Relaxed structures from a DFT study of a free-standing 1.87 nm thick (111) film of CoAl (Pm-3m); 23 atomic layers, both faces Al-terminated

They can include metastable forms, forms that only their symmetry keeps from distorting, and reference structures, such as a clean host or a free molecule. Many lattices were held, and may come from another functional.

A film (12 Al and 11 Co atoms), relaxed in PBEsol:
23
Lattice="3.9926 0 0 1.9963 3.4577 0 0 0 32.9" pbc="T T F"
Al 3.993 2.305 7.49
Co 0 0 8.375
Al 1.996 1.153 9.021
Co 3.993 2.305 9.961
Al 0 0 10.74
Co 1.996 1.153 11.565
Al 3.993 2.305 12.368
Co 0 0 13.197
Al 1.996 1.153 13.997
Co 3.993 2.305 14.822
Al 0 0 15.633
Co 1.996 1.153 16.45
Al 3.993 2.305 17.267
Co 0 0 18.078
Al 1.996 1.153 18.903
Co 3.993 2.305 19.703
Al 0 0 20.532
Co 1.996 1.153 21.335
Al 3.993 2.305 22.16
Co 0 0 22.939
Al 1.996 1.153 23.879
Co 3.993 2.305 24.525
Al 0 0 25.41
